Relaxed surfaces of MnFe2B4 (Immm)

Miller indices refer to the conventional cell with roughly a = 2.9 Å, b = 2.9 Å, c = 12.7 Å. A slab's termination, or an adsorbate's site, needn't be the most stable one. Unless it was free, the lattice is the bulk crystal's, which may come from another functional.

A (112) slab (48 B, 24 Fe and 12 Mn atoms), relaxed in r2SCAN:
84
Lattice="7.9295 0 0 -3.5774 7.0843 0 0 0 24.9899" pbc="T T F"
B 6.118 2.38 7.204
B 0.365 5.922 7.204
B 2.35 3.469 7.299
B -3.404 7.012 7.299
Fe 4.59 0.795 7.449
Fe -1.164 4.337 7.449
Mn 0.509 2.112 7.545
Mn 2.685 5.654 7.545
B 6.685 0.796 7.553
B 0.931 4.338 7.553
B 2.793 1.907 7.784
Fe 4.33 3.386 7.836
B 4.969 5.449 7.784
Fe -1.424 6.928 7.836
B 5.708 0.185 9.083
B -0.045 3.727 9.083
B 1.78 1.345 9.224
B 3.957 4.887 9.224
Fe 6.273 2.226 9.305
Fe 0.52 5.768 9.305
Mn 2.164 3.533 9.558
Mn 4.34 7.075 9.558
Fe 3.812 1.278 9.722
Fe -1.941 4.82 9.722
B 0.397 2.195 9.801
B 2.573 5.737 9.801
B 4.454 3.335 9.937
B -1.3 6.877 9.937
B -0.66 1.616 11.097
B 1.516 5.158 11.097
B 3.415 2.75 11.237
B -2.338 6.292 11.237
Fe 5.726 0.119 11.268
Fe -0.027 3.661 11.268
Mn 1.625 1.399 11.512
Mn 3.801 4.941 11.512
Fe 5.443 2.688 11.743
Fe -0.31 6.23 11.743
B 7.763 0.06 11.78
B 2.01 3.602 11.78
B 3.91 1.201 11.925
B -1.844 4.743 11.925
B 0.958 3.012 13.065
B 3.134 6.555 13.065
B 2.858 0.611 13.209
Fe -0.575 1.525 13.247
B 5.034 4.153 13.209
Fe 1.601 5.067 13.247
Mn 3.243 2.815 13.478
Mn -2.511 6.357 13.478
Fe 4.895 0.552 13.722
Fe -0.858 4.095 13.722
B 1.453 1.463 13.753
B 3.629 5.005 13.753
B 5.528 2.597 13.893
B -0.226 6.139 13.893
B 0.414 0.878 15.053
B 2.59 4.421 15.053
B 4.471 2.018 15.189
B -1.282 5.56 15.189
Fe 1.056 2.935 15.268
Fe 3.232 6.477 15.268
Mn 2.704 0.68 15.432
Mn 4.88 4.223 15.432
Fe 6.524 1.988 15.685
Fe 0.771 5.53 15.685
B 3.087 2.868 15.766
B -2.666 6.41 15.766
B 4.913 0.486 15.907
B -0.84 4.028 15.907
Fe 0.538 0.828 17.154
B 2.075 2.307 17.206
Fe 2.714 4.37 17.154
B 4.251 5.849 17.206
Mn 4.359 2.101 17.445
B 6.113 3.418 17.437
Mn -1.394 5.643 17.445
B 0.359 6.96 17.437
Fe 0.278 3.419 17.541
Fe 2.454 6.961 17.541
B 2.518 0.744 17.691
B 4.694 4.286 17.691
B 6.679 1.833 17.785
B 0.926 5.375 17.785

A (110) slab (40 B, 20 Fe and 10 Mn atoms), relaxed in r2SCAN with the first 28 atoms held:
70
Lattice="6.7404 0 0 -2.5318 7.9195 0 0 0 23.6549" pbc="T T F"
Fe 3.494 2.297 10.24
Fe 2.228 6.257 10.24
B 4.657 0.478 10.252
B 1.396 1.588 10.269
Fe 1.293 3.728 10.28
B 3.391 4.437 10.252
B 0.13 5.547 10.269
Fe 0.027 7.688 10.28
Mn 6.704 0.057 11.299
B 5.249 1.773 11.297
B 0.153 2.3 11.302
Mn 5.438 4.017 11.299
B 3.983 5.733 11.297
B -1.113 6.26 11.302
Fe 4.109 0.346 12.319
B 4.006 2.486 12.33
B 0.745 3.596 12.347
Fe 2.843 4.305 12.319
B 2.74 6.446 12.33
B -0.521 7.556 12.347
Fe 1.908 1.776 12.358
Fe 0.642 5.736 12.358
B 0.768 0.349 13.38
Mn 6.053 2.065 13.378
B 4.598 3.781 13.375
B -0.498 4.309 13.38
Mn 4.787 6.025 13.378
B 3.332 7.741 13.375
Mn 0.007 0.041 7.224
B 5.324 1.735 7.164
B 0.158 2.247 7.173
Mn -1.259 4 7.224
B 4.059 5.695 7.164
B -1.108 6.207 7.173
B 4.031 2.448 8.025
B 0.793 3.585 8.032
B 2.765 6.408 8.025
B -0.473 7.545 8.032
Fe 4.158 0.342 8.175
Fe 1.921 1.788 8.211
Fe 2.892 4.302 8.175
Fe 0.655 5.747 8.211
B 0.827 0.294 9.217
B 4.633 3.713 9.213
B -0.439 4.253 9.217
B 3.367 7.673 9.213
Mn 6.089 2.019 9.277
Mn 4.823 5.979 9.277
B 4.67 0.552 14.41
B 1.322 1.644 14.447
Fe 3.471 2.326 14.368
Fe 1.249 3.769 14.412
B 3.404 4.512 14.41
B 0.056 5.603 14.447
Fe 2.205 6.286 14.368
Fe -0.017 7.729 14.412
Mn 6.689 0.051 15.53
Mn 5.423 4.011 15.53
B 5.208 1.805 15.643
B 3.942 5.765 15.643
B 0.093 2.323 15.653
B -1.173 6.282 15.653
Fe 4.016 0.27 16.347
Fe 2.75 4.229 16.347
Fe 1.897 1.743 16.402
Fe 0.631 5.703 16.402
B 3.861 2.489 16.451
B 0.764 3.674 16.492
B 2.595 6.448 16.451
B -0.501 7.634 16.492

A (114) slab (48 B, 24 Fe and 12 Mn atoms), relaxed in r2SCAN:
84
Lattice="7.9295 0 0 2.1385 8.0346 0 0 0 23.9282" pbc="T T F"
B 1.997 1.56 7.134
B 3.066 5.577 7.134
Fe 7.96 1.092 7.27
Fe 9.029 5.109 7.27
B 1.078 2.919 7.455
B 2.147 6.937 7.455
Mn 3.274 3.393 7.636
Mn 4.343 7.411 7.636
B 3.485 1.152 7.784
B 5.553 3.774 7.793
B 4.555 5.17 7.785
B 6.622 7.791 7.793
Fe 5.422 1.743 8.147
Fe 6.491 5.76 8.147
Fe 7.372 3.356 8.786
Fe 8.441 7.373 8.786
B 1.475 3.869 8.889
B 2.544 7.886 8.889
B 7.261 1.228 9.226
B 8.33 5.245 9.226
Mn 1.649 1.691 9.399
B 3.883 2.115 9.433
Mn 2.719 5.708 9.399
B 4.952 6.133 9.433
Fe 3.838 0.024 9.789
B 2.868 3.5 9.84
Fe 4.907 4.041 9.789
B 3.937 7.517 9.84
B 7.769 2.204 10.603
B 8.839 6.222 10.603
Fe 5.737 1.708 10.659
Fe 6.807 5.725 10.659
B 6.723 3.579 10.951
B 7.792 7.596 10.951
Mn 7.916 0.004 11.093
Mn 8.986 4.021 11.093
B 2.291 0.448 11.221
B 3.36 4.465 11.221
Fe 3.264 2.339 11.542
Fe 4.333 6.357 11.542
B 1.234 1.825 11.566
B 2.304 5.843 11.566
B 6.142 0.507 12.362
Fe 5.181 4.01 12.387
B 7.211 4.524 12.362
Fe 6.251 8.027 12.387
B 5.085 1.884 12.707
B 6.154 5.902 12.707
Mn 7.389 2.328 12.835
Mn 8.458 6.345 12.835
B 1.722 2.77 12.977
B 2.792 6.788 12.977
B 7.536 0.128 13.325
Fe 1.639 0.624 13.269
B 8.606 4.145 13.325
Fe 2.708 4.641 13.269
Fe 3.538 2.308 14.139
B 5.577 2.849 14.089
Fe 4.608 6.325 14.139
B 6.646 6.867 14.089
B 3.493 0.217 14.496
Mn 5.727 0.641 14.529
B 4.562 4.234 14.496
Mn 6.796 4.658 14.529
B 8.045 1.104 14.703
B 9.114 5.121 14.703
B 6.971 2.481 15.039
B 8.04 6.498 15.039
Fe 1.074 2.994 15.142
Fe 2.143 7.011 15.142
Fe 1.954 0.589 15.781
Fe 3.024 4.607 15.781
B 3.891 1.18 16.144
B 2.893 2.575 16.136
B 4.96 5.197 16.144
B 3.962 6.593 16.136
Mn 5.172 2.956 16.292
Mn 6.241 6.973 16.292
B 7.368 3.43 16.473
B 8.437 7.447 16.473
Fe 7.346 1.24 16.658
Fe 8.415 5.257 16.658
B 5.379 0.772 16.794
B 6.448 4.79 16.794

A (110) slab (80 B, 40 Fe and 20 Mn atoms), relaxed in r2SCAN:
140
Lattice="8.3143 0 0 4.1051 12.8406 0 0 0 24.7111" pbc="T T F"
B 0.991 1.876 7.196
B 5.148 1.876 7.196
B 3.075 4.476 7.233
B 7.232 4.476 7.233
Fe 3.181 2.372 7.287
Fe 7.338 2.372 7.287
Fe 5.229 3.945 7.332
Fe 9.386 3.945 7.332
B 2.083 0.779 7.965
B 6.241 0.779 7.965
B 4.142 5.613 7.954
B 8.299 5.613 7.954
Mn 0.046 0.037 8.209
Mn 4.203 0.037 8.209
Mn 2.097 6.37 8.199
Mn 6.254 6.37 8.199
B 4.15 7.271 8.2
B 8.307 7.271 8.2
B 6.202 11.967 8.223
B 10.36 11.967 8.223
B 5.229 8.274 9.04
B 9.386 8.274 9.04
B 7.304 10.983 9.059
B 11.462 10.983 9.059
B 3.103 1.8 9.236
B 7.261 1.8 9.236
Fe 3.165 8.768 9.194
Fe 7.322 8.768 9.194
Fe 5.228 10.482 9.24
Fe 9.385 10.482 9.24
Fe 1.079 2.381 9.281
Fe 5.236 2.381 9.281
Fe 3.129 4.046 9.32
Fe 7.286 4.046 9.32
B 5.169 4.649 9.272
B 9.326 4.649 9.272
B 6.237 7.294 10.222
B 10.394 7.294 10.222
B 4.137 11.98 10.225
B 8.295 11.98 10.225
Mn 2.111 0.041 10.302
Mn 6.268 0.041 10.302
B 4.169 0.873 10.296
B 8.326 0.873 10.296
B 2.079 5.568 10.305
B 6.237 5.568 10.305
Mn 4.173 6.401 10.307
Mn 8.33 6.401 10.307
Fe 5.231 8.815 11.232
Fe 9.388 8.815 11.232
Fe 3.168 2.397 11.347
Fe 7.325 2.397 11.347
B 3.144 8.248 11.266
B 7.301 8.248 11.266
Fe 7.264 10.477 11.271
Fe 11.422 10.477 11.271
B 5.192 11.054 11.3
B 9.349 11.054 11.3
B 1.07 1.832 11.352
B 5.227 1.832 11.352
Fe 5.204 4.042 11.383
Fe 9.361 4.042 11.383
B 3.122 4.609 11.372
B 7.279 4.609 11.372
B 4.192 7.304 12.329
B 8.35 7.304 12.329
B 6.254 11.995 12.338
B 10.412 11.995 12.338
Mn 0.065 0.017 12.356
Mn 4.222 0.017 12.356
B 2.138 0.88 12.373
B 6.295 0.88 12.373
B 4.2 5.571 12.382
B 8.357 5.571 12.382
Mn 2.118 6.437 12.356
Mn 6.275 6.437 12.356
B 5.271 8.265 13.339
B 9.428 8.265 13.339
Fe 3.188 8.832 13.328
Fe 7.345 8.832 13.328
B 3.201 1.821 13.411
B 7.358 1.821 13.411
Fe 1.128 2.398 13.44
Fe 5.285 2.398 13.44
B 5.248 4.627 13.445
B 9.405 4.627 13.445
Fe 5.224 10.477 13.364
Fe 9.382 10.477 13.364
B 7.322 11.042 13.359
B 11.479 11.042 13.359
Fe 3.161 4.059 13.479
Fe 7.318 4.059 13.479
Mn 4.22 6.474 14.404
Mn 8.377 6.474 14.404
B 6.313 7.307 14.406
B 10.47 7.307 14.406
B 4.224 12.002 14.415
B 8.381 12.002 14.415
Mn 6.282 12.834 14.409
Mn 10.439 12.834 14.409
B 4.255 0.895 14.486
B 8.412 0.895 14.486
B 2.156 5.581 14.489
B 6.313 5.581 14.489
B 3.224 8.225 15.439
B 7.381 8.225 15.439
Fe 5.264 8.829 15.391
Fe 9.421 8.829 15.391
Fe 7.313 10.494 15.43
Fe 11.471 10.494 15.43
Fe 3.164 2.393 15.471
Fe 7.322 2.393 15.471
Fe 5.228 4.107 15.517
Fe 9.385 4.107 15.517
B 5.289 11.075 15.475
B 9.446 11.075 15.475
B 1.088 1.891 15.652
B 5.245 1.891 15.652
B 3.163 4.601 15.671
B 7.321 4.601 15.671
B 2.19 0.907 16.488
B 6.347 0.907 16.488
B 4.243 5.604 16.511
B 8.4 5.604 16.511
Mn 2.138 6.505 16.512
Mn 6.295 6.505 16.512
Mn 4.189 12.838 16.502
Mn 8.347 12.838 16.502
B 6.309 12.096 16.746
B 10.466 12.096 16.746
B 4.251 7.262 16.757
B 8.408 7.262 16.757
Fe 3.163 8.93 17.379
Fe 7.321 8.93 17.379
Fe 5.212 10.503 17.424
Fe 9.369 10.503 17.424
B 5.318 8.398 17.478
B 9.475 8.398 17.478
B 7.401 10.999 17.515
B 11.558 10.999 17.515
